Relaxed structures: P-1 Mg2V2O7(010) on C2/c Y2MoO6(110)

2 cells of Mg2V2O7(010) on 2 of Y2MoO6(110), with [100] along [1-10]; the film is strained by +0.5% and −0.4% in the plane and +0.2% along its normal. The learned potential PET-MAD placed the film on the substrate, for up to three pairs of terminations. DFT then relaxed up to 6 Å on each side of the interface, with the rest of the substrate held and the rest of the film rigid, and the same atoms of each slab alone.

The interface (32 Mg, 24 Mo, 256 O, 32 V and 48 Y atoms), relaxed in r2SCAN+rVV10:
392
Lattice="-2.5527 9.4926 0 -10.6698 0 0 0 0 64" pbc="T T F"
O -6.067 0.042 7.25
O -0.732 0.042 7.25
O -10.914 8.563 8.522
O -5.58 8.563 8.522
Mo -7.014 0.222 8.632
Mo -1.679 0.222 8.632
O -7.517 1.96 8.766
O -2.182 1.96 8.766
O -10.192 2.306 9.37
O -4.857 2.306 9.37
Y -6.689 3.81 9.7
Y -1.354 3.81 9.7
O -7.589 5.721 9.962
O -2.254 5.721 9.962
O -8.549 9.162 10.058
O -3.214 9.162 10.058
Y -12.099 7.723 10.288
Y -6.764 7.723 10.288
O -8.583 0.474 10.919
O -3.248 0.474 10.919
Mo -9.449 2.05 10.921
Mo -4.114 2.05 10.921
O -8.092 3.228 11.301
O -2.757 3.228 11.301
O -10.619 3.982 11.316
O -5.284 3.982 11.316
O -10.531 7.279 11.742
O -5.196 7.279 11.742
Y -9.062 5.585 11.859
Y -3.727 5.585 11.859
O -10.664 1.558 12.171
O -5.329 1.558 12.171
O -7.875 7.543 12.235
O -2.541 7.543 12.235
Y -9.337 9.137 12.331
Y -4.002 9.137 12.331
Y -6.271 3.428 13.324
Y -0.936 3.428 13.324
O -7.791 1.56 13.424
O -2.456 1.56 13.424
O -7.716 5.009 13.499
O -2.381 5.009 13.499
O -10.375 5.25 13.806
O -5.04 5.25 13.806
Y -11.772 6.965 13.8
Y -6.437 6.965 13.8
O -10.375 8.705 14.292
O -5.04 8.705 14.292
O -12.954 9.393 14.388
O -7.62 9.393 14.388
Mo -9.002 1.016 14.66
Mo -3.667 1.016 14.66
O -9.817 2.619 14.744
O -4.483 2.619 14.744
Y -8.94 4.89 15.381
Y -3.605 4.89 15.381
O -7.838 6.862 15.599
O -2.503 6.862 15.599
O -7.15 3.265 15.655
O -1.815 3.265 15.655
Y -9.107 8.601 16.098
Y -3.772 8.601 16.098
O -8.361 0.779 16.314
O -3.026 0.779 16.314
O -10.594 6.725 16.28
O -5.259 6.725 16.28
O -5.693 1.174 16.872
O -0.358 1.174 16.872
O -10.443 4.162 17.09
O -5.108 4.162 17.09
Mo -6.335 2.814 17.195
Mo -1 2.814 17.195
Mo -11.993 6.612 17.423
Mo -6.658 6.612 17.423
O -7.885 5.264 17.528
O -2.55 5.264 17.528
O -12.634 8.252 17.746
O -7.3 8.252 17.746
O -7.734 2.701 18.338
O -2.399 2.701 18.338
O -9.967 8.647 18.304
O -4.632 8.647 18.304
Y -9.221 0.825 18.519
Y -3.886 0.825 18.519
O -10.489 2.564 19.019
O -5.155 2.564 19.019
O -11.178 6.161 18.963
O -5.843 6.161 18.963
Y -9.387 4.536 19.237
Y -4.053 4.536 19.237
O -8.51 6.807 19.874
O -3.176 6.807 19.874
Mo -9.325 8.409 19.958
Mo -3.991 8.409 19.958
O -5.373 0.032 20.23
O -0.039 0.032 20.23
O -7.953 0.72 20.326
O -2.618 0.72 20.326
Y -6.554 2.458 20.823
Y -1.219 2.458 20.823
O -7.936 4.183 20.803
O -2.601 4.183 20.803
O -10.604 4.416 21.131
O -5.269 4.416 21.131
O -10.553 7.864 21.195
O -5.218 7.864 21.195
Y -12.055 6.01 21.317
Y -6.72 6.01 21.317
Y -9.055 0.274 22.259
Y -3.72 0.274 22.259
O -10.506 1.868 22.445
O -5.171 1.868 22.445
O -7.775 7.912 22.38
O -2.44 7.912 22.38
O -7.839 2.1 22.772
O -2.504 2.1 22.772
Y -9.221 3.826 22.752
Y -3.886 3.826 22.752
O -7.822 5.563 23.249
O -2.487 5.563 23.249
O -10.402 6.251 23.346
O -5.067 6.251 23.346
Mo -9.002 7.367 23.617
Mo -3.667 7.367 23.617
O -9.817 8.97 23.701
O -4.483 8.97 23.701
Y -6.388 1.748 24.338
Y -1.053 1.748 24.338
O -9.932 0.123 24.613
O -4.597 0.123 24.613
O -10.62 3.72 24.556
O -5.286 3.72 24.556
Y -11.889 5.459 25.056
Y -6.554 5.459 25.056
O -8.041 3.583 25.238
O -2.706 3.583 25.238
O -8.361 7.129 25.272
O -3.026 7.129 25.272
O -11.028 7.525 25.829
O -5.693 7.525 25.829
O -7.89 1.02 26.048
O -2.555 1.02 26.048
Mo -11.67 9.164 26.152
Mo -6.335 9.164 26.152
Mo -9.44 3.47 26.38
Mo -4.105 3.47 26.38
O -10.668 2.122 26.485
O -5.333 2.122 26.485
O -10.082 5.11 26.704
O -4.747 5.11 26.704
O -7.414 5.505 27.261
O -2.079 5.505 27.261
O -13.069 9.051 27.295
O -7.734 9.051 27.295
Y -9.221 7.175 27.477
Y -3.886 7.175 27.477
O -8.625 3.019 27.92
O -3.29 3.019 27.92
O -10.489 8.915 27.977
O -5.155 8.915 27.977
Y -6.835 1.394 28.195
Y -1.5 1.394 28.195
O -11.293 3.665 28.832
O -5.958 3.665 28.832
Mo -6.773 5.267 28.915
Mo -1.438 5.267 28.915
O -10.708 6.383 29.187
O -5.373 6.383 29.187
O -7.953 7.071 29.284
O -2.618 7.071 29.284
Y -11.918 8.835 29.728
O -10.751 1.056 29.778
O -5.395 1.053 29.788
Y -6.553 8.823 29.81
O -8.069 1.263 30.04
O -2.734 1.293 30.1
O -8.013 4.721 30.126
O -2.661 4.721 30.16
Y -9.501 2.832 30.301
Y -4.191 2.868 30.322
Y -8.977 6.63 31.19
Y -3.707 6.632 31.226
O -10.423 8.242 31.225
O -10.52 4.716 31.325
O -5.247 4.747 31.349
O -5.164 8.225 31.404
Y -6.696 0.74 31.697
Y -1.423 0.707 31.75
O -2.483 8.488 31.775
O -7.828 8.501 31.879
O -7.697 2.953 32.212
O -10.53 2.293 32.322
O -5.159 2.328 32.348
O -2.379 3.129 32.463
Mo -6.416 4.219 32.64
O -7.286 5.836 32.647
Mo -11.635 4.251 32.659
O -1.944 5.774 32.721
Y -11.503 8.054 33.091
O -9.905 6.459 33.403
Y -6.297 8.116 33.388
O -8.103 0.48 33.542
O -2.896 0.644 33.508
O -4.463 6.678 33.56
Y -9.143 2.242 34.023
Y -3.834 2.494 34.096
O -5.462 4.178 34.091
O -10.791 4.069 34.19
O -8.019 4.079 34.405
Mo -8.901 5.631 34.685
O -2.034 7.441 34.83
Mo -3.362 6.324 34.945
O -7.793 6.898 35.166
O -2.795 4.636 35.289
O -6.048 8.634 35.715
O -9.637 5.314 36.216
O -4.542 2.979 36.308
O -4.138 6.932 36.373
O -8.938 1.809 36.511
O -0.869 2.674 36.642
O -5.597 0.432 36.736
O -6.529 5.006 36.735
V -6.758 9.075 37.131
O -12.338 8.055 37.157
Mg -2.334 4.029 37.266
Mg -7.198 1.27 37.4
V -5.459 3.933 37.377
Mg -8.102 6.25 37.352
Mg -3.604 8.602 37.439
V -10.286 2.131 37.579
O -9.827 7.298 37.784
O -2.748 0.389 37.921
V -11.427 7.092 38.139
O -4.133 4.822 38.231
O -7.101 7.758 38.187
O -6.399 2.868 38.342
O -12.016 5.453 38.321
O -10.753 0.705 38.379
O -9.832 3.275 38.871
O -2.181 2.947 39.04
O -3.666 7.648 39.141
O -7.38 0.558 39.205
O -8.2 5.424 39.176
V -2.78 1.391 39.431
V -4.144 6.065 39.562
O -11.653 7.92 39.74
O -4.358 1.486 39.878
V -9.014 4.272 40.079
Mg -6.174 2.251 40.247
Mg -1.465 4.434 40.216
O -5.654 6.136 40.166
Mg -7.412 7.073 40.2
Mg -2.699 9.091 40.278
V -10.453 9.033 40.423
O -1.882 0.65 40.674
O -3.121 5.442 40.77
O -7.947 3.173 40.92
O -10.309 4.983 40.934
O -9.184 7.927 40.977
O -9.132 0.341 41.294
O -5.47 3.649 41.54
O -6.741 8.452 41.526
O -6.611 0.884 41.742
O -7.865 5.653 41.805
O -2.047 3.373 41.92
O -3.323 8.12 41.92
Mg -8.376 1.783 42.432
Mg -3.748 4.447 42.442
V -6.742 4.461 42.397
Mg -9.653 6.529 42.432
V -8.018 9.208 42.397
Mg -5.024 9.193 42.442
O -10.221 2.483 42.522
O -11.498 7.229 42.522
V -1.06 2.679 43.13
V -2.336 7.425 43.13
O -4.304 0.721 43.298
O -5.58 5.467 43.298
O -7.455 3.49 43.562
O -8.732 8.236 43.562
O -1.588 1.154 43.671
O -2.865 5.9 43.671
O -3.681 3.347 44.192
O -4.957 8.093 44.192
O -8.49 1.017 44.304
O -9.766 5.763 44.304
O -11.633 3.782 44.559
O -12.91 8.528 44.559
V -4.215 1.821 44.729
V -5.491 6.567 44.729
O -5.724 2.016 45.333
O -7.001 6.763 45.333
Mg -1.529 0.052 45.418
Mg -7.568 2.716 45.428
Mg -2.805 4.798 45.418
Mg -8.844 7.463 45.428
V -9.204 0.04 45.465
V -10.48 4.787 45.465
O -3.229 1.125 45.939
O -4.505 5.871 45.939
O -9.332 3.614 46.122
O -10.609 8.36 46.122
O -10.476 0.823 46.319
O -11.752 5.569 46.319
O -6.878 4.119 46.716
O -8.154 8.865 46.716
O -8.02 1.332 46.917
O -9.296 6.078 46.917
O -3.453 3.817 47.092
O -4.73 8.563 47.092
Mg -3.878 0.143 47.614
V -6.872 0.158 47.568
Mg -9.783 2.226 47.604
V -8.148 4.904 47.568
Mg -5.154 4.89 47.614
Mg -11.059 6.972 47.604
O -0.958 2.926 47.694
O -2.234 7.672 47.694
V -2.466 3.122 48.301
V -3.743 7.868 48.301
O -5.71 1.164 48.469
O -6.986 5.91 48.469
O -8.862 3.933 48.734
O -10.138 8.68 48.734
O -2.995 1.597 48.843
O -4.271 6.343 48.843
O -5.087 3.79 49.364
O -6.363 8.536 49.364
O -9.896 1.46 49.476
O -11.172 6.207 49.476
O -2.37 4.225 49.731
O -3.646 8.971 49.731
V -5.621 2.264 49.901
V -6.897 7.01 49.901
O -7.131 2.459 50.505
O -8.407 7.205 50.505
V -10.61 0.483 50.637
Mg -2.935 0.495 50.59
Mg -8.974 3.159 50.6
V -11.887 5.229 50.637
Mg -4.211 5.241 50.59
Mg -10.251 7.906 50.6
O -4.635 1.568 51.111
O -5.911 6.314 51.111
O -10.739 4.057 51.293
O -12.015 8.803 51.293
O -1.202 1.248 51.503
O -2.479 5.994 51.503
O -8.295 4.642 51.986
O -9.571 9.389 51.986
O -9.415 1.79 52.105
O -10.692 6.536 52.105
O -4.894 4.199 52.231
O -6.171 8.946 52.231
O -2.345 3.384 52.731
O -3.622 8.13 52.731
Mg -5.252 0.492 52.797
V -8.284 0.669 52.844
Mg -11.182 2.659 52.81
Mg -6.528 5.238 52.797
V -9.56 5.415 52.844
Mg -12.458 7.405 52.81
V -3.849 3.458 53.356
V -5.125 8.204 53.356
O -7.322 1.719 53.86
O -4.369 1.924 53.903
O -10.326 4.342 53.886
O -8.598 6.465 53.86
O -5.646 6.67 53.903
O -11.602 9.088 53.886
O -0.667 2.006 54.779
O -6.602 4.327 54.753
O -3.773 4.487 54.781
O -1.944 6.752 54.779
O -7.878 9.073 54.753
O -5.049 9.233 54.781
V -7.172 2.807 55.315
V -8.448 7.553 55.315
V -1.373 0.75 55.731
Mg -4.347 1.095 55.705
Mg -10.538 3.595 55.699
V -2.649 5.496 55.731
Mg -5.623 5.841 55.705
Mg -11.814 8.341 55.699
O -8.671 3.004 56.047
O -9.948 7.75 56.047
O -6.02 2.099 56.292
O -7.296 6.846 56.292
O -1.401 4.616 56.435
O -2.677 9.363 56.435
O -2.577 1.381 56.709
O -3.854 6.127 56.709

The strained slab of P-1 Mg2V2O7(010) alone (32 Mg, 112 O and 32 V atoms), relaxed in r2SCAN+rVV10:
176
Lattice="-2.5527 9.4926 0 -10.6698 0 0 0 0 33.6" pbc="T T F"
O -4.092 3.571 6.607
O -5.369 8.316 6.606
O -5.268 0.322 6.887
O -6.545 5.069 6.887
O -11.31 2.835 7.025
O -12.587 7.585 7.026
O -8.67 1.93 7.284
O -9.947 6.678 7.285
Mg -6.803 1.339 7.633
Mg -2.312 3.825 7.605
V -5.297 4.187 7.592
Mg -8.079 6.086 7.633
Mg -3.59 8.574 7.607
V -6.572 8.933 7.592
V -10.17 2.126 8.014
V -11.447 6.873 8.014
O -5.993 2.926 8.546
O -7.267 7.673 8.547
O -2.921 0.452 8.558
O -10.749 0.611 8.576
O -4.203 5.199 8.561
O -12.028 5.357 8.574
O -2.313 3.017 9.415
O -3.59 7.764 9.416
O -7.015 0.603 9.451
O -10.011 3.215 9.464
O -8.29 5.351 9.451
O -11.289 7.96 9.466
V -2.83 1.486 9.981
V -4.108 6.233 9.983
Mg -6.16 2.281 10.524
V -9.061 4.271 10.489
Mg -1.43 4.442 10.527
Mg -7.436 7.028 10.524
V -10.338 9.017 10.49
Mg -2.706 9.188 10.528
O -4.334 1.549 10.608
O -5.61 6.297 10.614
O -1.777 0.743 11.094
O -3.052 5.49 11.095
O -7.923 3.159 11.224
O -9.199 7.905 11.224
O -9.055 0.295 11.34
O -10.331 5.041 11.339
O -5.47 3.697 11.808
O -6.747 8.444 11.808
O -6.61 0.883 12.064
O -7.887 5.629 12.065
O -2.044 3.372 12.206
O -3.321 8.119 12.206
Mg -8.374 1.782 12.718
Mg -3.745 4.446 12.728
V -6.739 4.46 12.682
Mg -9.65 6.528 12.718
V -8.016 9.207 12.682
Mg -5.022 9.192 12.728
O -10.219 2.482 12.808
O -11.495 7.228 12.808
V -1.057 2.678 13.416
V -2.334 7.424 13.416
O -4.301 0.72 13.584
O -5.577 5.466 13.584
O -7.453 3.489 13.848
O -8.729 8.235 13.848
O -1.586 1.153 13.957
O -2.862 5.899 13.957
O -3.678 3.346 14.478
O -4.954 8.092 14.478
O -8.487 1.016 14.59
O -9.763 5.762 14.59
O -11.631 3.781 14.845
O -12.907 8.527 14.845
V -4.212 1.82 15.015
V -5.488 6.566 15.015
O -5.722 2.015 15.619
O -6.998 6.761 15.619
Mg -1.526 0.051 15.704
Mg -7.565 2.715 15.714
Mg -2.802 4.797 15.704
Mg -8.842 7.462 15.714
V -9.201 0.039 15.751
V -10.478 4.785 15.751
O -3.226 1.124 16.225
O -4.502 5.87 16.225
O -9.33 3.613 16.407
O -10.606 8.359 16.407
O -10.473 0.822 16.605
O -11.749 5.568 16.605
O -6.875 4.117 17.002
O -8.152 8.864 17.002
O -8.017 1.331 17.203
O -9.293 6.077 17.203
O -3.451 3.815 17.378
O -4.727 8.562 17.378
Mg -3.876 0.142 17.9
V -6.869 0.157 17.854
Mg -9.78 2.225 17.89
V -8.146 4.903 17.854
Mg -5.152 4.889 17.9
Mg -11.057 6.971 17.89
O -0.955 2.925 17.979
O -2.232 7.671 17.979
V -2.464 3.121 18.587
V -3.74 7.867 18.587
O -5.707 1.163 18.755
O -6.984 5.909 18.755
O -8.859 3.932 19.02
O -10.136 8.678 19.02
O -2.992 1.595 19.129
O -4.269 6.342 19.129
O -5.084 3.789 19.649
O -6.361 8.535 19.649
O -9.893 1.459 19.762
O -11.17 6.205 19.762
O -2.368 4.224 20.016
O -3.644 8.97 20.016
V -5.618 2.263 20.187
V -6.895 7.009 20.187
O -7.128 2.458 20.791
O -8.404 7.204 20.791
V -10.608 0.482 20.923
Mg -2.932 0.494 20.876
Mg -8.972 3.158 20.886
V -11.884 5.228 20.923
Mg -4.209 5.24 20.876
Mg -10.248 7.905 20.886
O -4.632 1.567 21.397
O -5.909 6.313 21.397
O -10.736 4.056 21.579
O -12.012 8.802 21.579
O -1.2 1.247 21.788
O -2.476 5.993 21.788
O -8.292 4.641 22.271
O -9.568 9.387 22.271
O -9.413 1.789 22.391
O -10.689 6.535 22.391
O -4.892 4.198 22.517
O -6.168 8.944 22.517
O -2.343 3.383 23.017
O -3.619 8.129 23.017
Mg -5.249 0.491 23.083
V -8.281 0.668 23.13
Mg -11.179 2.658 23.096
Mg -6.526 5.237 23.083
V -9.558 5.414 23.13
Mg -12.456 7.404 23.096
V -3.846 3.457 23.642
V -5.122 8.203 23.642
O -7.319 1.718 24.146
O -8.595 6.464 24.146
O -4.367 1.923 24.189
O -10.324 4.341 24.172
O -5.643 6.669 24.189
O -11.6 9.087 24.172
O -6.599 4.326 25.039
O -7.876 9.072 25.039
O -0.665 2.005 25.065
O -3.77 4.486 25.067
O -1.941 6.751 25.065
O -5.047 9.232 25.067
V -7.169 2.805 25.6
V -8.445 7.552 25.6
V -1.37 0.749 26.017
Mg -4.344 1.094 25.991
Mg -10.535 3.594 25.985
V -2.646 5.495 26.017
Mg -5.621 5.84 25.991
Mg -11.812 8.34 25.985
O -8.669 3.003 26.333
O -9.945 7.749 26.333
O -6.017 2.098 26.578
O -7.294 6.845 26.578
O -1.398 4.615 26.721
O -2.675 9.361 26.721
O -2.575 1.38 26.995
O -3.851 6.126 26.995

The interface (32 Mg, 24 Mo, 256 O, 32 V and 48 Y atoms), relaxed in r2SCAN+rVV10:
392
Lattice="-2.5527 9.4926 0 -10.6698 0 0 0 0 64" pbc="T T F"
O -9.568 6.336 6.622
O -4.233 6.336 6.622
O -7.689 4.638 7.754
O -2.354 4.638 7.754
Mo -8.709 6.09 8.052
Mo -3.374 6.09 8.052
O -7.83 7.618 8.362
O -2.495 7.618 8.362
O -10.105 2.145 9.205
O -4.77 2.145 9.205
O -10.12 5.852 9.289
O -4.786 5.852 9.289
Y -11.619 4.056 9.432
Y -6.284 4.056 9.432
O -7.418 5.647 10.206
O -2.083 5.647 10.206
Y -11.776 7.567 10.175
Y -6.441 7.567 10.175
O -8.43 0.332 10.606
O -3.095 0.332 10.606
Mo -9.295 1.951 10.738
Mo -3.96 1.951 10.738
O -7.794 2.977 10.864
O -2.459 2.977 10.864
O -10.331 3.776 11.267
O -4.996 3.776 11.267
Y -9.046 5.587 11.688
Y -3.711 5.587 11.688
O -10.391 7.307 11.796
O -5.056 7.307 11.796
O -10.506 1.38 12
O -5.171 1.38 12
O -7.74 7.685 11.958
O -2.405 7.685 11.958
Y -9.283 9.163 12.304
Y -3.948 9.163 12.304
Y -11.559 3.4 13.119
Y -6.224 3.4 13.119
O -7.796 1.577 13.265
O -2.461 1.577 13.265
O -7.7 4.988 13.325
O -2.365 4.988 13.325
Y -11.762 6.944 13.648
Y -6.427 6.944 13.648
O -10.386 5.224 13.681
O -5.051 5.224 13.681
O -10.375 8.705 14.154
O -5.04 8.705 14.154
O -12.954 9.393 14.251
O -7.62 9.393 14.251
Mo -9.002 1.016 14.522
Mo -3.667 1.016 14.522
O -9.817 2.619 14.606
O -4.483 2.619 14.606
Y -8.94 4.89 15.243
Y -3.605 4.89 15.243
O -7.15 3.265 15.518
O -1.815 3.265 15.518
O -7.838 6.862 15.461
O -2.503 6.862 15.461
Y -9.107 8.601 15.961
Y -3.772 8.601 15.961
O -10.594 6.725 16.142
O -5.259 6.725 16.142
O -8.361 0.779 16.177
O -3.026 0.779 16.177
O -5.693 1.174 16.734
O -0.358 1.174 16.734
O -10.443 4.162 16.952
O -5.108 4.162 16.952
Mo -6.335 2.814 17.057
Mo -1 2.814 17.057
Mo -11.993 6.612 17.285
Mo -6.658 6.612 17.285
O -7.885 5.264 17.39
O -2.55 5.264 17.39
O -12.634 8.252 17.608
O -7.3 8.252 17.608
O -7.734 2.701 18.2
O -2.399 2.701 18.2
O -9.967 8.647 18.166
O -4.632 8.647 18.166
Y -9.221 0.825 18.382
Y -3.886 0.825 18.382
O -11.178 6.161 18.825
O -5.843 6.161 18.825
O -10.489 2.564 18.881
O -5.155 2.564 18.881
Y -9.387 4.536 19.099
Y -4.053 4.536 19.099
O -8.51 6.807 19.736
O -3.176 6.807 19.736
Mo -9.325 8.409 19.82
Mo -3.991 8.409 19.82
O -5.373 0.032 20.092
O -0.039 0.032 20.092
O -7.953 0.72 20.188
O -2.618 0.72 20.188
Y -6.554 2.458 20.686
Y -1.219 2.458 20.686
O -7.936 4.183 20.665
O -2.601 4.183 20.665
O -10.604 4.416 20.993
O -5.269 4.416 20.993
O -10.553 7.864 21.058
O -5.218 7.864 21.058
Y -12.055 6.01 21.179
Y -6.72 6.01 21.179
Y -9.055 0.274 22.121
Y -3.72 0.274 22.121
O -7.775 7.912 22.242
O -2.44 7.912 22.242
O -10.506 1.868 22.307
O -5.171 1.868 22.307
O -7.839 2.1 22.635
O -2.504 2.1 22.635
Y -9.221 3.826 22.614
Y -3.886 3.826 22.614
O -7.822 5.563 23.112
O -2.487 5.563 23.112
O -10.402 6.251 23.208
O -5.067 6.251 23.208
Mo -9.002 7.367 23.48
Mo -3.667 7.367 23.48
O -9.817 8.97 23.564
O -4.483 8.97 23.564
Y -6.388 1.748 24.201
Y -1.053 1.748 24.201
O -10.62 3.72 24.419
O -5.286 3.72 24.419
O -9.932 0.123 24.475
O -4.597 0.123 24.475
Y -11.889 5.459 24.918
Y -6.554 5.459 24.918
O -8.041 3.583 25.1
O -2.706 3.583 25.1
O -8.361 7.129 25.134
O -3.026 7.129 25.134
O -11.028 7.525 25.692
O -5.693 7.525 25.692
O -7.89 1.02 25.91
O -2.555 1.02 25.91
Mo -11.67 9.164 26.015
Mo -6.335 9.164 26.015
Mo -9.44 3.47 26.243
Mo -4.105 3.47 26.243
O -10.668 2.122 26.348
O -5.333 2.122 26.348
O -10.082 5.11 26.566
O -4.747 5.11 26.566
O -7.414 5.505 27.123
O -2.079 5.505 27.123
O -13.069 9.051 27.157
O -7.734 9.051 27.157
Y -9.221 7.175 27.339
Y -3.886 7.175 27.339
O -8.625 3.019 27.783
O -3.29 3.019 27.783
O -10.489 8.915 27.839
O -5.155 8.915 27.839
Y -6.835 1.394 28.057
Y -1.5 1.394 28.057
O -11.293 3.665 28.694
O -5.958 3.665 28.694
Mo -6.773 5.267 28.778
Mo -1.438 5.267 28.778
O -10.708 6.383 29.049
O -5.373 6.383 29.049
O -7.953 7.071 29.146
O -2.618 7.071 29.146
O -10.732 1.054 29.644
O -5.395 1.078 29.61
Y -6.585 8.844 29.627
Y -11.894 8.821 29.676
O -8.087 1.289 29.986
O -2.745 1.305 29.965
O -7.989 4.703 30.027
O -2.656 4.715 30.02
Y -4.225 2.899 30.174
Y -9.554 2.875 30.269
Y -9.058 6.601 30.983
Y -3.693 6.605 31.014
O -10.577 4.847 31.301
O -5.275 4.897 31.271
O -5.244 8.106 31.295
O -10.582 8.1 31.375
O -7.961 8.485 31.434
O -2.572 8.452 31.531
Y -6.763 0.706 31.636
Y -1.378 0.675 31.567
O -5.453 2.511 32.013
O -10.774 2.453 32.138
O -7.986 3.283 32.439
O -2.652 3.299 32.414
Mo -6.5 4.319 32.529
Mo -11.789 4.292 32.579
O -7.372 5.95 32.632
O -1.97 5.925 32.674
Y -6.592 8.163 33.034
O -2.972 0.601 33.124
O -8.351 0.641 33.206
Y -11.845 8.182 33.179
Y -4.159 2.302 33.837
O -5.574 0.421 33.872
O -0.243 0.258 34.052
Y -9.524 2.204 34.123
O -11 4.155 34.117
O -5.667 4.162 34.053
O -5.17 8.093 34.718
O -10.263 8.205 34.883
Mo -1.832 0.195 34.974
Mo -6.892 0.277 35.175
O -2.495 1.859 35.211
O -7.594 1.91 35.339
O -10.055 1.834 36.414
O -5.805 0.059 36.519
O -4.043 9.447 36.654
O -12.061 6.358 36.855
O -9.606 4.851 37.137
O -10.839 9.441 37.299
O -3.684 2.316 37.463
O -4.822 6.861 37.514
O -6.17 3.451 37.63
V -9.438 1.076 37.778
V -10.869 5.714 37.851
Mg -8.041 3.941 37.952
Mg -3.08 6.009 38.008
O -7.461 7.399 37.959
Mg -9.167 8.453 38.022
Mg -2.152 1.128 38.096
V -4.761 3.095 38.455
V -5.921 7.538 38.561
O -0.097 0.336 38.761
O -8.735 2.259 38.807
O -1.343 4.691 38.779
O -10.2 6.914 38.875
O -4.056 4.546 39.051
O -5.556 9.145 39.116
O -3.09 7.053 39.701
O -2.092 2.158 39.791
O -7.821 4.559 39.828
O -9.107 9.226 39.829
O -5.025 1.975 39.857
O -5.89 6.547 40.08
V -2.626 8.637 40.141
V -1.468 3.687 40.249
O -11.768 8.57 40.703
Mg -8.755 2.847 40.843
O -10.603 3.55 40.795
V -5.875 0.859 40.88
Mg -4.105 5.589 40.871
Mg -10.032 7.613 40.856
Mg -2.822 0.668 40.956
V -7.092 5.568 40.96
O -2.417 4.496 41.404
O -3.634 9.224 41.383
O -7.043 1.957 41.611
O -8.243 6.743 41.582
O -4.595 0.141 41.76
O -5.842 4.794 41.829
O -9.462 1.485 42.2
O -10.718 6.216 42.159
O -8.32 4.28 42.394
O -9.603 8.995 42.431
O -2.207 1.785 42.568
O -3.483 6.531 42.568
V -8.182 0.697 43.045
V -9.458 5.443 43.045
Mg -0.506 0.712 43.09
Mg -6.547 3.375 43.08
Mg -1.782 5.458 43.09
Mg -7.824 8.121 43.08
O -4.702 2.675 43.17
O -5.979 7.422 43.17
V -3.194 2.479 43.778
V -4.47 7.226 43.778
O -10.62 4.437 43.946
O -11.896 9.184 43.946
O -7.468 1.668 44.211
O -8.745 6.414 44.211
O -2.666 4.005 44.32
O -3.942 8.751 44.32
O -0.573 1.811 44.84
O -1.85 6.557 44.84
O -6.434 4.141 44.953
O -7.71 8.887 44.953
O -3.29 1.376 45.207
O -4.566 6.123 45.207
V -10.709 3.337 45.377
V -11.985 8.084 45.377
O -9.2 3.142 45.981
O -10.476 7.888 45.981
V -4.443 0.372 46.113
Mg -1.449 0.36 46.067
Mg -7.356 2.442 46.077
V -5.72 5.118 46.113
Mg -2.725 5.106 46.067
Mg -8.632 7.188 46.077
O -11.695 4.034 46.588
O -12.971 8.78 46.588
O -5.591 1.544 46.77
O -6.868 6.291 46.77
O -4.448 4.336 46.967
O -5.724 9.082 46.967
O -8.046 1.04 47.364
O -9.322 5.786 47.364
O -6.904 3.827 47.565
O -8.18 8.573 47.565
O -0.801 1.342 47.74
O -2.077 6.088 47.74
V -6.775 0.254 48.217
V -8.052 5 48.217
Mg -9.769 0.269 48.262
O -3.296 2.232 48.342
Mg -5.141 2.932 48.252
Mg -11.046 5.015 48.262
O -4.572 6.979 48.342
Mg -6.417 7.678 48.252
V -1.788 2.036 48.95
V -3.064 6.783 48.95
O -9.214 3.994 49.118
O -10.49 8.741 49.118
O -6.062 1.225 49.382
O -7.338 5.971 49.382
O -1.259 3.562 49.491
O -2.535 8.308 49.491
O -9.837 1.368 50.012
O -11.113 6.114 50.012
O -5.028 3.698 50.124
O -6.304 8.444 50.124
O -1.884 0.933 50.379
O -3.16 5.68 50.379
V -9.303 2.894 50.549
V -10.579 7.641 50.549
Mg -5.949 1.999 51.248
O -7.793 2.699 51.153
Mg -1.319 4.663 51.239
Mg -7.226 6.745 51.248
O -9.069 7.445 51.153
Mg -2.595 9.41 51.239
V -4.313 4.675 51.285
V -5.59 9.421 51.285
O -10.289 3.591 51.759
O -11.565 8.337 51.759
O -4.185 1.101 51.942
O -5.461 5.848 51.942
O -3.051 3.91 52.151
O -4.328 8.657 52.151
O -6.629 0.516 52.634
O -7.905 5.262 52.634
O -5.508 3.369 52.754
O -6.785 8.115 52.754
O -10.029 0.959 52.88
O -11.306 5.705 52.88
O -1.909 1.774 53.38
Mg -9.672 4.666 53.446
O -3.185 6.52 53.38
Mg -10.948 9.413 53.446
Mg -3.742 2.499 53.459
V -6.64 4.489 53.492
Mg -5.018 7.246 53.459
V -7.916 9.235 53.492
V -11.075 1.7 54.005
V -12.351 6.447 54.005
O -4.598 0.817 54.535
O -7.602 3.439 54.508
O -5.874 5.563 54.535
O -8.878 8.186 54.508
O -10.554 3.234 54.551
O -11.831 7.981 54.551
O -0.481 0.672 55.43
O -8.322 0.832 55.401
O -3.586 3.152 55.428
O -1.757 5.418 55.43
O -9.598 5.578 55.401
O -4.863 7.898 55.428
V -7.752 2.352 55.963
V -9.028 7.098 55.963
Mg -4.386 1.563 56.347
Mg -5.662 6.31 56.347
Mg -10.577 4.064 56.354
V -2.881 4.408 56.379
Mg -11.853 8.81 56.354
V -4.157 9.154 56.379
O -6.252 2.155 56.695
O -7.528 6.901 56.695
O -8.904 3.059 56.941
O -10.18 7.805 56.941
O -2.853 0.542 57.083
O -4.129 5.288 57.083
O -1.677 3.777 57.357
O -2.953 8.524 57.357
